Relaxed structures from a DFT study of CoO adsorbed on Co(0001)

They can include metastable forms and reference structures, such as a clean host or a free molecule. Learned potentials proposed many of the starting structures, and made any amorphous part.

A slab (Co65O, net moment 106.7 μB), relaxed in rev-vdW-DF2 with the first 32 atoms held:
66
Lattice="9.913 0 0 -4.9565 8.5849 0 0 0 20" pbc="T T F"
Co 0 1.431 6
Co 2.478 1.431 6
Co 4.957 1.431 6
Co 7.435 1.431 6
Co -1.239 3.577 6
Co 1.239 3.577 6
Co 3.717 3.577 6
Co 6.196 3.577 6
Co -2.478 5.723 6
Co 0 5.723 6
Co 2.478 5.723 6
Co 4.957 5.723 6
Co -3.717 7.87 6
Co -1.239 7.87 6
Co 1.239 7.87 6
Co 3.717 7.87 6
Co 1.239 0.715 8.001
Co 3.717 0.715 8.001
Co 6.196 0.715 8.001
Co 8.674 0.715 8.001
Co 0 2.862 8.001
Co 2.478 2.862 8.001
Co 4.957 2.862 8.001
Co 7.435 2.862 8.001
Co -1.239 5.008 8.001
Co 1.239 5.008 8.001
Co 3.717 5.008 8.001
Co 6.196 5.008 8.001
Co -2.478 7.154 8.001
Co 0 7.154 8.001
Co 2.478 7.154 8.001
Co 4.957 7.154 8.001
Co 0.01 1.424 10.029
Co 2.483 1.42 10.034
Co 7.443 1.427 10.036
Co -1.236 3.575 10.035
Co 1.246 3.572 10.022
Co 3.73 3.561 10.032
Co 6.191 3.559 10.032
Co -2.455 5.739 9.997
Co 0.004 5.727 10.028
Co 2.471 5.748 10.019
Co -3.714 7.856 10.04
Co -1.224 7.878 10.042
Co 4.965 1.438 10.057
Co 4.968 5.724 10.052
Co 1.256 7.874 10.059
Co 3.729 7.855 10.082
Co 3.6 4.929 11.948
Co 6.328 4.976 11.94
Co 1.234 0.694 11.969
Co 3.727 0.727 11.987
Co 6.197 0.73 11.989
Co 8.678 0.739 11.968
Co 2.462 2.829 11.968
Co 0 2.851 11.97
Co 7.439 2.851 11.993
Co -1.221 5.004 11.973
Co 1.195 4.982 11.952
Co -2.459 7.156 11.972
Co 0.011 7.155 11.976
Co 4.962 2.905 12.093
Co 2.468 7.161 12.102
Co 4.996 7.151 12.103
O 3.757 6.366 13.354
Co 5.004 4.974 13.708

A slab (Co65O, net moment 106.7 μB), relaxed in rev-vdW-DF2 with the first 32 atoms held:
66
Lattice="9.913 0 0 -4.9565 8.5849 0 0 0 20" pbc="T T F"
Co 0 1.431 6
Co 2.478 1.431 6
Co 4.957 1.431 6
Co 7.435 1.431 6
Co -1.239 3.577 6
Co 1.239 3.577 6
Co 3.717 3.577 6
Co 6.196 3.577 6
Co -2.478 5.723 6
Co 0 5.723 6
Co 2.478 5.723 6
Co 4.957 5.723 6
Co -3.717 7.87 6
Co -1.239 7.87 6
Co 1.239 7.87 6
Co 3.717 7.87 6
Co 1.239 0.715 8.001
Co 3.717 0.715 8.001
Co 6.196 0.715 8.001
Co 8.674 0.715 8.001
Co 0 2.862 8.001
Co 2.478 2.862 8.001
Co 4.957 2.862 8.001
Co 7.435 2.862 8.001
Co -1.239 5.008 8.001
Co 1.239 5.008 8.001
Co 3.717 5.008 8.001
Co 6.196 5.008 8.001
Co -2.478 7.154 8.001
Co 0 7.154 8.001
Co 2.478 7.154 8.001
Co 4.957 7.154 8.001
Co 2.476 1.406 10.001
Co 4.964 1.423 10.034
Co 7.445 1.427 10.039
Co 1.248 3.574 10.046
Co 3.73 3.583 10.045
Co 6.208 3.57 10.038
Co -2.483 5.719 10.039
Co -0.023 5.729 9.993
Co 2.5 5.728 10.032
Co -3.72 7.866 10.038
Co -1.238 7.868 10.031
Co 0.012 1.438 10.055
Co -1.221 3.572 10.051
Co 4.952 5.717 10.058
Co 1.258 7.854 10.059
Co 3.714 7.864 10.064
Co 1.153 5.096 11.917
Co 1.241 0.719 11.998
Co 3.734 0.707 11.973
Co 6.212 0.71 11.976
Co 8.689 0.724 11.983
Co 2.544 2.758 11.953
Co 4.99 2.849 11.977
Co 7.46 2.858 11.985
Co -1.257 5.01 11.976
Co 6.195 4.996 11.982
Co -2.485 7.155 11.975
Co -0.042 7.185 11.96
Co 4.986 7.167 11.98
Co 0.032 2.879 12.079
Co 3.756 4.963 12.093
Co 2.478 7.167 12.099
O 2.416 5.585 13.325
Co 1.661 3.813 13.689

A slab (Co65O, net moment 106.7 μB), relaxed in rev-vdW-DF2 with the first 32 atoms held:
66
Lattice="9.913 0 0 -4.9565 8.5849 0 0 0 20" pbc="T T F"
Co 0 1.431 6
Co 2.478 1.431 6
Co 4.957 1.431 6
Co 7.435 1.431 6
Co -1.239 3.577 6
Co 1.239 3.577 6
Co 3.717 3.577 6
Co 6.196 3.577 6
Co -2.478 5.723 6
Co 0 5.723 6
Co 2.478 5.723 6
Co 4.957 5.723 6
Co -3.717 7.87 6
Co -1.239 7.87 6
Co 1.239 7.87 6
Co 3.717 7.87 6
Co 1.239 0.715 8.001
Co 3.717 0.715 8.001
Co 6.196 0.715 8.001
Co 8.674 0.715 8.001
Co 0 2.862 8.001
Co 2.478 2.862 8.001
Co 4.957 2.862 8.001
Co 7.435 2.862 8.001
Co -1.239 5.008 8.001
Co 1.239 5.008 8.001
Co 3.717 5.008 8.001
Co 6.196 5.008 8.001
Co -2.478 7.154 8.001
Co 0 7.154 8.001
Co 2.478 7.154 8.001
Co 4.957 7.154 8.001
Co 2.476 1.427 10.039
Co 4.958 1.429 10.031
Co -1.229 3.573 10.039
Co 3.715 3.552 10.001
Co 6.204 3.569 10.034
Co -2.466 5.716 10.038
Co 2.487 5.72 10.045
Co 4.969 5.729 10.045
Co -1.244 7.865 10.039
Co 1.217 7.875 9.993
Co 3.739 7.873 10.033
Co -0.004 1.425 10.064
Co 7.453 1.415 10.059
Co 1.251 3.584 10.055
Co 0.019 5.718 10.051
Co -3.722 7.863 10.058
Co 2.393 7.242 11.918
Co 1.269 0.728 11.98
Co 3.712 0.716 11.975
Co 6.154 0.746 11.96
Co 0.016 2.87 11.983
Co 2.481 2.865 11.998
Co 4.974 2.853 11.973
Co 7.452 2.856 11.976
Co 3.784 4.904 11.953
Co -1.213 5.004 11.985
Co 6.229 4.996 11.977
Co -2.478 7.142 11.982
Co -0.018 7.156 11.976
Co 8.674 0.728 12.098
Co 1.271 5.025 12.079
Co 4.996 7.109 12.093
O 3.656 7.73 13.326
Co 2.902 5.957 13.689

A slab (Co65O, net moment 106.7 μB), relaxed in rev-vdW-DF2 with the first 32 atoms held:
66
Lattice="9.913 0 0 -4.9565 8.5849 0 0 0 20" pbc="T T F"
Co 0 1.431 6
Co 2.478 1.431 6
Co 4.957 1.431 6
Co 7.435 1.431 6
Co -1.239 3.577 6
Co 1.239 3.577 6
Co 3.717 3.577 6
Co 6.196 3.577 6
Co -2.478 5.723 6
Co 0 5.723 6
Co 2.478 5.723 6
Co 4.957 5.723 6
Co -3.717 7.87 6
Co -1.239 7.87 6
Co 1.239 7.87 6
Co 3.717 7.87 6
Co 1.239 0.715 8.001
Co 3.717 0.715 8.001
Co 6.196 0.715 8.001
Co 8.674 0.715 8.001
Co 0 2.862 8.001
Co 2.478 2.862 8.001
Co 4.957 2.862 8.001
Co 7.435 2.862 8.001
Co -1.239 5.008 8.001
Co 1.239 5.008 8.001
Co 3.717 5.008 8.001
Co 6.196 5.008 8.001
Co -2.478 7.154 8.001
Co 0 7.154 8.001
Co 2.478 7.154 8.001
Co 4.957 7.154 8.001
Co 0.012 1.415 10.031
Co 2.473 1.414 10.033
Co 4.958 1.43 10.035
Co 7.441 1.427 10.022
Co -1.247 3.601 10.019
Co 3.74 3.594 9.996
Co 6.199 3.582 10.029
Co 2.481 5.71 10.041
Co 4.971 5.732 10.042
Co -1.231 7.866 10.036
Co 1.248 7.864 10.029
Co 3.721 7.86 10.034
Co 1.25 3.578 10.053
Co -2.462 5.728 10.06
Co 0.011 5.709 10.082
Co -3.709 7.877 10.056
Co -0.117 2.786 11.95
Co 2.61 2.832 11.941
Co 3.721 0.706 11.993
Co 6.195 0.706 11.969
Co 8.658 0.684 11.968
Co 7.391 2.837 11.952
Co 4.974 2.859 11.972
Co 3.736 5.011 11.972
Co 6.205 5.011 11.976
Co 2.473 7.135 11.969
Co -2.478 7.17 11.989
Co 0.003 7.179 11.967
Co 4.966 7.168 11.987
Co 1.244 0.762 12.093
Co -1.249 5.015 12.101
Co 1.278 5.007 12.102
O 0.042 4.223 13.355
Co 1.286 2.83 13.71

A slab (Co65O, net moment 106.7 μB), relaxed in rev-vdW-DF2 with the first 32 atoms held:
66
Lattice="9.913 0 0 -4.9565 8.5849 0 0 0 20" pbc="T T F"
Co 0 1.431 6
Co 2.478 1.431 6
Co 4.957 1.431 6
Co 7.435 1.431 6
Co -1.239 3.577 6
Co 1.239 3.577 6
Co 3.717 3.577 6
Co 6.196 3.577 6
Co -2.478 5.723 6
Co 0 5.723 6
Co 2.478 5.723 6
Co 4.957 5.723 6
Co -3.717 7.87 6
Co -1.239 7.87 6
Co 1.239 7.87 6
Co 3.717 7.87 6
Co 1.239 0.715 8.001
Co 3.717 0.715 8.001
Co 6.196 0.715 8.001
Co 8.674 0.715 8.001
Co 0 2.862 8.001
Co 2.478 2.862 8.001
Co 4.957 2.862 8.001
Co 7.435 2.862 8.001
Co -1.239 5.008 8.001
Co 1.239 5.008 8.001
Co 3.717 5.008 8.001
Co 6.196 5.008 8.001
Co -2.478 7.154 8.001
Co 0 7.154 8.001
Co 2.478 7.154 8.001
Co 4.957 7.154 8.001
Co 0.008 1.423 10.034
Co 2.488 1.427 10.039
Co 7.432 1.406 10.001
Co -1.227 3.583 10.045
Co 1.252 3.57 10.038
Co 6.205 3.574 10.045
Co -2.456 5.727 10.032
Co 2.473 5.719 10.039
Co 4.934 5.729 9.993
Co 1.236 7.866 10.038
Co 3.719 7.868 10.031
Co 4.968 1.438 10.055
Co 3.736 3.572 10.051
Co -0.005 5.717 10.058
Co -3.699 7.854 10.059
Co -1.243 7.864 10.064
Co 6.111 5.095 11.917
Co 1.256 0.71 11.976
Co 3.733 0.724 11.983
Co 6.198 0.719 11.998
Co 8.691 0.708 11.973
Co 0.033 2.85 11.977
Co 7.5 2.759 11.954
Co 2.504 2.858 11.985
Co 1.239 4.996 11.982
Co 3.699 5.01 11.976
Co 0.029 7.167 11.98
Co 2.472 7.155 11.975
Co 4.915 7.185 11.96
Co 4.988 2.879 12.078
Co -1.2 4.963 12.093
Co -2.479 7.167 12.098
O -2.541 5.584 13.325
Co 6.618 3.812 13.69
